Relaxed surfaces of Nb6Ti5CdO26 (P2/m)

Miller indices refer to the conventional cell with roughly a = 12.8 Å, b = 7.6 Å, c = 10.5 Å, beta = 100.9°. A slab's termination, or an adsorbate's site, needn't be the most stable one. Unless it was free, the lattice is the bulk crystal's, which may come from another functional.

A (001) slab (2 Cd, 12 Nb, 52 O and 10 Ti atoms), relaxed in r2SCAN:
76
Lattice="7.6279 0 0 0 12.8046 0 0 0 23.3845" pbc="T T F"
O 0 8.089 7.25
O 2.213 10.887 7.32
O 5.414 10.887 7.32
O 3.814 8.24 7.526
Cd 0 10.278 7.504
O 0 12.598 7.531
O 1.846 2.054 7.563
O 5.782 2.054 7.563
O 0 4.305 7.647
O 1.947 5.923 7.623
O 5.681 5.923 7.623
O 3.814 0.095 7.71
O 3.814 4.303 7.708
Ti 1.923 0.239 7.91
Ti 5.705 0.239 7.91
Nb 3.814 10.101 7.866
Ti 1.901 3.827 8.025
Ti 5.727 3.827 8.025
Ti 3.814 6.335 7.988
Nb 0 6.431 7.965
O 1.863 0.099 9.725
O 5.764 0.099 9.725
O 0 6.571 9.745
O 0 10.216 9.716
O 3.814 10.223 9.726
O 1.897 3.848 9.792
O 5.731 3.848 9.792
O 3.814 6.456 9.756
Nb 0 10.223 11.469
Nb 1.9 0.095 11.625
Nb 5.728 0.095 11.625
O 3.814 12.405 11.65
O 1.929 1.965 11.692
O 5.699 1.965 11.692
O 0 4.333 11.706
O 3.814 4.329 11.735
O 1.925 6.007 11.717
O 5.703 6.007 11.717
Nb 3.814 6.492 11.695
O 0 8.367 11.692
O 3.814 8.367 11.692
Nb 3.814 10.243 11.69
O 1.925 10.727 11.668
O 5.703 10.727 11.668
O 0 12.402 11.678
Nb 1.9 3.836 11.759
Nb 5.728 3.836 11.759
Nb 0 6.512 11.915
O 1.897 0.083 13.593
O 5.731 0.083 13.593
O 0 10.164 13.64
O 3.814 10.279 13.629
O 1.863 3.831 13.66
O 5.764 3.831 13.66
O 0 6.519 13.669
O 3.814 6.512 13.658
Ti 1.901 0.104 15.36
Ti 5.727 0.104 15.36
Nb 0 10.304 15.42
Ti 3.814 10.4 15.396
Ti 1.923 3.691 15.475
Ti 5.705 3.691 15.475
Nb 3.814 6.634 15.519
O 3.814 3.835 15.675
O 0 12.43 15.737
O 3.814 12.431 15.677
O 1.846 1.877 15.821
O 5.782 1.877 15.821
O 1.947 10.812 15.762
O 5.681 10.812 15.762
O 0 4.137 15.854
Cd 0 6.456 15.881
O 3.814 8.495 15.859
O 2.213 5.847 16.065
O 5.414 5.847 16.065
O 0 8.646 16.135

A (001) slab with NH3 added as an adsorbate (2 Cd, 3 H, 1 N, 12 Nb, 52 O and 10 Ti atoms), relaxed in r2SCAN with the first 48 atoms held:
80
Lattice="7.6279 0 0 0 12.8046 0 0 0 23.3845" pbc="T T F"
O 0 8.089 6
O 2.213 10.887 6.07
O 5.414 10.887 6.07
O 1.846 2.054 6.313
O 5.782 2.054 6.313
O 3.814 8.24 6.276
Cd 0 10.278 6.254
O 0 12.598 6.281
O 0 4.305 6.397
O 1.947 5.923 6.373
O 5.681 5.923 6.373
O 3.814 0.095 6.46
O 3.814 4.303 6.458
Nb 3.814 10.101 6.616
Ti 1.923 0.239 6.66
Ti 5.705 0.239 6.66
Ti 3.814 6.335 6.738
Nb 0 6.431 6.715
Ti 1.901 3.827 6.775
Ti 5.727 3.827 6.775
O 1.863 0.099 8.475
O 5.764 0.099 8.475
O 1.897 3.848 8.542
O 5.731 3.848 8.542
O 3.814 6.456 8.506
O 0 6.571 8.495
O 0 10.216 8.466
O 3.814 10.223 8.476
Nb 0 10.223 10.219
Nb 1.9 0.095 10.375
Nb 5.728 0.095 10.375
O 1.929 1.965 10.442
O 5.699 1.965 10.442
Nb 3.814 6.492 10.445
O 0 8.367 10.442
O 3.814 8.367 10.442
Nb 3.814 10.243 10.44
O 1.925 10.727 10.418
O 5.703 10.727 10.418
O 0 12.402 10.428
O 3.814 12.405 10.4
Nb 1.9 3.836 10.509
Nb 5.728 3.836 10.509
O 0 4.333 10.456
O 3.814 4.329 10.485
O 1.925 6.007 10.467
O 5.703 6.007 10.467
Nb 0 6.512 10.665
O 1.897 0.043 12.334
O 5.733 0.079 12.348
O 5.778 3.815 12.405
O 1.87 3.855 12.412
O 7.613 6.531 12.42
O 3.822 6.557 12.403
O 7.624 10.142 12.4
O 3.816 10.277 12.38
Ti 1.895 0.064 14.096
Ti 5.733 0.082 14.11
Ti 3.814 10.416 14.146
Ti 5.782 3.656 14.218
Nb 7.625 10.287 14.177
Ti 2.062 3.651 14.296
Nb 3.788 6.711 14.257
O 3.814 12.423 14.443
O 1.843 1.821 14.536
O 3.817 3.763 14.46
O 1.939 10.797 14.521
O 5.686 10.807 14.521
O 7.627 12.406 14.498
O 5.812 1.843 14.605
Cd 7.585 6.461 14.604
O 7.474 4.183 14.653
O 3.801 8.556 14.662
O 2.205 5.891 14.781
O 5.332 5.885 14.837
O 7.615 8.633 14.915
N 1.827 3.68 16.537
H 0.862 3.429 16.716
H 2.011 4.597 16.923
H 2.439 3.002 16.971

A (001) slab with NH3 added as an adsorbate (2 Cd, 3 H, 1 N, 12 Nb, 52 O and 10 Ti atoms), relaxed in r2SCAN with the first 48 atoms held:
80
Lattice="7.6279 0 0 0 12.8046 0 0 0 23.3845" pbc="T T F"
O 0 8.089 6
O 2.213 10.887 6.07
O 5.414 10.887 6.07
O 1.846 2.054 6.313
O 5.782 2.054 6.313
O 3.814 8.24 6.276
Cd 0 10.278 6.254
O 0 12.598 6.281
O 0 4.305 6.397
O 1.947 5.923 6.373
O 5.681 5.923 6.373
O 3.814 0.095 6.46
O 3.814 4.303 6.458
Nb 3.814 10.101 6.616
Ti 1.923 0.239 6.66
Ti 5.705 0.239 6.66
Ti 3.814 6.335 6.738
Nb 0 6.431 6.715
Ti 1.901 3.827 6.775
Ti 5.727 3.827 6.775
O 1.863 0.099 8.475
O 5.764 0.099 8.475
O 1.897 3.848 8.542
O 5.731 3.848 8.542
O 3.814 6.456 8.506
O 0 6.571 8.495
O 0 10.216 8.466
O 3.814 10.223 8.476
Nb 0 10.223 10.219
Nb 1.9 0.095 10.375
Nb 5.728 0.095 10.375
O 1.929 1.965 10.442
O 5.699 1.965 10.442
Nb 3.814 6.492 10.445
O 0 8.367 10.442
O 3.814 8.367 10.442
Nb 3.814 10.243 10.44
O 1.925 10.727 10.418
O 5.703 10.727 10.418
O 0 12.402 10.428
O 3.814 12.405 10.4
Nb 1.9 3.836 10.509
Nb 5.728 3.836 10.509
O 0 4.333 10.456
O 3.814 4.329 10.485
O 1.925 6.007 10.467
O 5.703 6.007 10.467
Nb 0 6.512 10.665
O 1.901 0.083 12.34
O 5.738 0.093 12.341
O 1.855 3.826 12.405
O 5.735 3.826 12.409
O 0.003 6.519 12.428
O 3.824 6.535 12.402
O 0.006 10.158 12.378
O 3.821 10.274 12.38
Ti 1.916 0.101 14.107
Ti 5.738 0.11 14.111
Ti 3.827 10.415 14.146
Ti 1.835 3.67 14.225
Ti 5.604 3.669 14.224
Nb 0.01 10.336 14.157
Nb 3.847 6.667 14.257
O 3.825 12.44 14.431
O 3.842 3.74 14.463
O 1.963 10.824 14.512
O 5.69 10.829 14.514
O 0.014 12.434 14.497
O 1.841 1.856 14.588
O 5.809 1.855 14.606
O 0.089 4.098 14.623
Cd 0.027 6.46 14.674
O 3.843 8.523 14.651
O 2.298 5.831 14.81
O 5.409 5.808 14.797
O 0.013 8.715 14.933
N 0.036 6.578 17.019
H 0.073 7.577 17.185
H 0.843 6.141 17.445
H 6.827 6.202 17.445

A (001) slab (2 Cd, 12 Nb, 52 O and 10 Ti atoms), relaxed in r2SCAN with the first 48 atoms held:
76
Lattice="7.6279 0 0 0 12.8046 0 0 0 23.3845" pbc="T T F"
O 0 8.089 6
O 2.213 10.887 6.07
O 5.414 10.887 6.07
O 1.846 2.054 6.313
O 5.782 2.054 6.313
O 3.814 8.24 6.276
Cd 0 10.278 6.254
O 0 12.598 6.281
O 0 4.305 6.397
O 1.947 5.923 6.373
O 5.681 5.923 6.373
O 3.814 0.095 6.46
O 3.814 4.303 6.458
Nb 3.814 10.101 6.616
Ti 1.923 0.239 6.66
Ti 5.705 0.239 6.66
Ti 3.814 6.335 6.738
Nb 0 6.431 6.715
Ti 1.901 3.827 6.775
Ti 5.727 3.827 6.775
O 1.863 0.099 8.475
O 5.764 0.099 8.475
O 1.897 3.848 8.542
O 5.731 3.848 8.542
O 3.814 6.456 8.506
O 0 6.571 8.495
O 0 10.216 8.466
O 3.814 10.223 8.476
Nb 0 10.223 10.219
Nb 1.9 0.095 10.375
Nb 5.728 0.095 10.375
O 1.929 1.965 10.442
O 5.699 1.965 10.442
Nb 3.814 6.492 10.445
O 0 8.367 10.442
O 3.814 8.367 10.442
Nb 3.814 10.243 10.44
O 1.925 10.727 10.418
O 5.703 10.727 10.418
O 0 12.402 10.428
O 3.814 12.405 10.4
Nb 1.9 3.836 10.509
Nb 5.728 3.836 10.509
O 0 4.333 10.456
O 3.814 4.329 10.485
O 1.925 6.007 10.467
O 5.703 6.007 10.467
Nb 0 6.512 10.665
O 1.892 0.086 12.341
O 5.727 0.077 12.341
O 1.882 3.836 12.411
O 5.777 3.829 12.408
O 3.804 6.526 12.408
O 7.624 6.517 12.42
O 7.624 10.158 12.391
O 3.808 10.28 12.378
Ti 1.888 0.108 14.111
Ti 5.721 0.094 14.107
Ti 3.802 10.409 14.146
Ti 2.016 3.687 14.226
Ti 5.784 3.679 14.228
Nb 7.621 10.299 14.17
Nb 3.779 6.657 14.266
O 3.79 3.796 14.446
O 3.806 12.431 14.428
O 1.934 10.812 14.515
O 5.673 10.808 14.512
O 7.616 12.423 14.485
O 1.827 1.867 14.581
O 5.792 1.866 14.566
O 7.54 4.151 14.632
Cd 7.595 6.459 14.628
O 3.782 8.512 14.624
O 2.186 5.827 14.793
O 5.358 5.861 14.812
O 7.616 8.639 14.888
